Relaxed surfaces of PdAu3Mo7V (C2/m)

Miller indices refer to the conventional cell with roughly a = 8.9 Å, b = 6.3 Å, c = 13.6 Å, beta = 96.1°. A slab's termination, or an adsorbate's site, needn't be the most stable one. Unless it was free, the lattice is the bulk crystal's, which may come from another functional.

A (001) slab with OH added as an adsorbate (Au12HMo28OPd4V4), relaxed in RPBE with the first 24 atoms held:
50
Lattice="-3.631 5.1937 0 -7.4291 -5.1937 0 0 0 25.81" pbc="T T F"
Au -8.501 -2.077 6.023
Au -5.739 -2.132 6.022
Au -2.971 -2.077 6.023
Au -7.604 0.536 6.022
Au -2.074 0.536 6.022
Au -3.839 3.062 6.022
Pd -6.738 -4.711 6.2
Pd -4.839 0.483 6.2
Mo -8.057 -3.707 8.427
Mo -5.307 -3.71 8.411
Mo -9.88 -1.1 8.427
Mo -7.091 -1.091 8.371
Mo -4.35 -1.1 8.427
Mo -1.561 -1.091 8.371
Mo -6.158 1.486 8.427
Mo -3.408 1.483 8.411
V -7.148 -4.997 10.545
V -5.249 0.197 10.545
Mo -8.949 -2.39 10.566
Mo -6.199 -2.387 10.558
Mo -3.419 -2.39 10.566
Mo -8.002 0.192 10.558
Mo -2.472 0.192 10.558
Mo -4.299 2.806 10.558
Mo -8.033 -3.697 12.749
Mo -5.285 -3.695 12.743
Mo -9.864 -1.08 12.747
V -7.088 -1.089 12.766
Mo -4.33 -1.08 12.751
V -1.558 -1.086 12.761
Mo -6.133 1.498 12.752
Mo -3.378 1.503 12.752
Mo -8.905 -2.397 14.932
Mo -6.16 -2.376 14.881
Mo -10.775 0.193 14.918
Mo -7.984 0.21 14.887
Mo -5.253 0.195 14.942
Mo -2.445 0.215 14.894
Mo -7.002 2.822 14.895
Mo -4.271 2.826 14.892
Pd -7.475 -1.366 17.114
Pd -1.947 -1.338 17.118
Au -2.791 3.747 17.248
Au -5.771 -3.998 17.263
Au -4.719 -1.432 17.276
Au -3.91 1.212 17.254
Au -6.647 1.261 17.294
Au -1.125 1.293 17.333
O -1.356 -0.306 19.023
H -2.161 -0.14 19.545

A (001) slab with OH added as an adsorbate (Au12HMo28OPd4V4), relaxed in RPBE with the first 24 atoms held:
50
Lattice="-3.631 5.1937 0 -7.4291 -5.1937 0 0 0 25.81" pbc="T T F"
Au -8.501 -2.077 6.023
Au -5.739 -2.132 6.022
Au -2.971 -2.077 6.023
Au -7.604 0.536 6.022
Au -2.074 0.536 6.022
Au -3.839 3.062 6.022
Pd -6.738 -4.711 6.2
Pd -4.839 0.483 6.2
Mo -8.057 -3.707 8.427
Mo -5.307 -3.71 8.411
Mo -9.88 -1.1 8.427
Mo -7.091 -1.091 8.371
Mo -4.35 -1.1 8.427
Mo -1.561 -1.091 8.371
Mo -6.158 1.486 8.427
Mo -3.408 1.483 8.411
V -7.148 -4.997 10.545
V -5.249 0.197 10.545
Mo -8.949 -2.39 10.566
Mo -6.199 -2.387 10.558
Mo -3.419 -2.39 10.566
Mo -8.002 0.192 10.558
Mo -2.472 0.192 10.558
Mo -4.299 2.806 10.558
Mo -4.328 -1.085 12.743
Mo -8.917 1.495 12.745
Mo -6.133 1.499 12.748
Mo -3.39 1.495 12.749
Mo -8.033 -3.7 12.755
Mo -9.863 -1.082 12.753
V -7.076 -1.079 12.767
V -5.182 4.107 12.768
Mo -8.924 -2.378 14.894
Mo -6.165 -2.369 14.895
Mo -3.402 -2.374 14.876
Mo -7.968 0.202 14.881
Mo -2.458 0.208 14.886
Mo -4.269 2.82 14.883
Mo -7.123 -4.968 14.962
Mo -5.252 0.211 14.991
Pd -7.527 -1.445 17.109
Pd -5.623 3.79 17.094
Au -4.767 -1.386 17.242
Au -9.365 1.176 17.281
Au -6.569 1.159 17.296
Au -3.814 1.192 17.31
Au -1.076 1.192 17.3
Au -2.857 3.762 17.278
O -7.957 1.455 19.14
H -7.994 0.619 19.638

A (001) slab with CO2H added as an adsorbate (Au12CHMo28O2Pd4V4), relaxed in RPBE with the first 24 atoms held:
52
Lattice="-3.631 5.1937 0 -7.4291 -5.1937 0 0 0 25.81" pbc="T T F"
Au -8.501 -2.077 6.023
Au -5.739 -2.132 6.022
Au -2.971 -2.077 6.023
Au -7.604 0.536 6.022
Au -2.074 0.536 6.022
Au -3.839 3.062 6.022
Pd -6.738 -4.711 6.2
Pd -4.839 0.483 6.2
Mo -8.057 -3.707 8.427
Mo -5.307 -3.71 8.411
Mo -9.88 -1.1 8.427
Mo -7.091 -1.091 8.371
Mo -4.35 -1.1 8.427
Mo -1.561 -1.091 8.371
Mo -6.158 1.486 8.427
Mo -3.408 1.483 8.411
V -7.148 -4.997 10.545
V -5.249 0.197 10.545
Mo -8.949 -2.39 10.566
Mo -6.199 -2.387 10.558
Mo -3.419 -2.39 10.566
Mo -8.002 0.192 10.558
Mo -2.472 0.192 10.558
Mo -4.299 2.806 10.558
Mo -5.286 -3.695 12.744
Mo -4.327 -1.079 12.749
Mo -6.131 1.499 12.746
Mo -8.038 -3.699 12.755
Mo -9.864 -1.084 12.752
V -7.087 -1.088 12.768
V -1.554 -1.087 12.755
Mo -3.383 1.501 12.756
Mo -7.141 -4.992 14.93
Mo -8.926 -2.377 14.906
Mo -6.17 -2.377 14.881
Mo -7.988 0.219 14.885
Mo -5.246 0.197 14.923
Mo -2.445 0.189 14.903
Mo -7.003 2.834 14.881
Mo -4.286 2.832 14.899
Pd -7.497 -1.367 17.099
Au -4.735 -1.429 17.249
Au -3.838 1.199 17.236
Pd -1.962 -1.369 17.35
Au -9.36 1.187 17.296
Au -6.601 1.245 17.27
Au -1.059 1.247 17.269
Au -2.83 3.775 17.288
C -2.079 -1.192 19.438
H -4.587 2.472 19.639
O -2.734 -0.304 19.941
O -5.054 3.106 20.22

A (001) slab with CO2H added as an adsorbate (Au12CHMo28O2Pd4V4), relaxed in RPBE with the first 24 atoms held:
52
Lattice="-3.631 5.1937 0 -7.4291 -5.1937 0 0 0 25.81" pbc="T T F"
Au -8.501 -2.077 6.023
Au -5.739 -2.132 6.022
Au -2.971 -2.077 6.023
Au -7.604 0.536 6.022
Au -2.074 0.536 6.022
Au -3.839 3.062 6.022
Pd -6.738 -4.711 6.2
Pd -4.839 0.483 6.2
Mo -8.057 -3.707 8.427
Mo -5.307 -3.71 8.411
Mo -9.88 -1.1 8.427
Mo -7.091 -1.091 8.371
Mo -4.35 -1.1 8.427
Mo -1.561 -1.091 8.371
Mo -6.158 1.486 8.427
Mo -3.408 1.483 8.411
V -7.148 -4.997 10.545
V -5.249 0.197 10.545
Mo -8.949 -2.39 10.566
Mo -6.199 -2.387 10.558
Mo -3.419 -2.39 10.566
Mo -8.002 0.192 10.558
Mo -2.472 0.192 10.558
Mo -4.299 2.806 10.558
Mo -5.286 -3.695 12.748
Mo -9.86 -1.081 12.747
Mo -3.383 1.499 12.746
Mo -8.034 -3.697 12.75
V -7.085 -1.088 12.763
Mo -4.332 -1.08 12.75
V -1.549 -1.081 12.761
Mo -6.137 1.496 12.759
Mo -8.916 -2.371 14.902
Mo -6.172 -2.372 14.876
Mo -8.009 0.21 14.906
Mo -5.245 0.198 14.94
Mo -2.435 0.221 14.894
Mo -7.009 2.829 14.893
Mo -4.265 2.829 14.875
Mo -10.775 0.185 14.963
Pd -7.493 -1.362 17.101
Pd -5.601 3.816 17.097
Au -4.729 -1.433 17.284
Au -9.36 1.183 17.272
Au -6.602 1.247 17.287
Au -3.846 1.183 17.252
Au -2.836 3.761 17.265
Au -1.07 1.248 17.425
C -1.033 1.244 19.563
O -8.424 -2.694 20.115
O -1.049 0.237 20.238
H -8.423 -2.82 21.092

A (001) slab with CO2H added as an adsorbate (Au12CHMo28O2Pd4V4), relaxed in RPBE with the first 24 atoms held:
52
Lattice="-3.631 5.1937 0 -7.4291 -5.1937 0 0 0 25.81" pbc="T T F"
Au -8.501 -2.077 6.023
Au -5.739 -2.132 6.022
Au -2.971 -2.077 6.023
Au -7.604 0.536 6.022
Au -2.074 0.536 6.022
Au -3.839 3.062 6.022
Pd -6.738 -4.711 6.2
Pd -4.839 0.483 6.2
Mo -8.057 -3.707 8.427
Mo -5.307 -3.71 8.411
Mo -9.88 -1.1 8.427
Mo -7.091 -1.091 8.371
Mo -4.35 -1.1 8.427
Mo -1.561 -1.091 8.371
Mo -6.158 1.486 8.427
Mo -3.408 1.483 8.411
V -7.148 -4.997 10.545
V -5.249 0.197 10.545
Mo -8.949 -2.39 10.566
Mo -6.199 -2.387 10.558
Mo -3.419 -2.39 10.566
Mo -8.002 0.192 10.558
Mo -2.472 0.192 10.558
Mo -4.299 2.806 10.558
Mo -5.286 -3.695 12.75
Mo -3.384 1.502 12.744
Mo -8.032 -3.695 12.75
Mo -9.861 -1.082 12.75
V -7.085 -1.087 12.762
Mo -4.333 -1.083 12.758
Mo -6.133 1.497 12.75
V -5.178 4.11 12.759
Mo -8.92 -2.363 14.905
Mo -6.184 -2.398 14.903
Mo -3.379 -2.359 14.892
Mo -7.98 0.213 14.879
Mo -5.248 0.2 14.939
Mo -2.442 0.218 14.873
Mo -4.258 2.827 14.892
Mo -7.155 -4.998 14.959
Pd -7.483 -1.366 17.106
Pd -1.959 -1.368 17.089
Au -5.73 -3.997 17.265
Au -4.721 -1.428 17.283
Au -3.84 1.186 17.257
Au -6.597 1.252 17.286
Au -1.072 1.257 17.26
Au -2.824 3.766 17.455
C -2.959 3.952 19.603
H -9.06 -2.6 19.794
O -3.735 4.735 20.101
O -9.597 -2.026 20.376
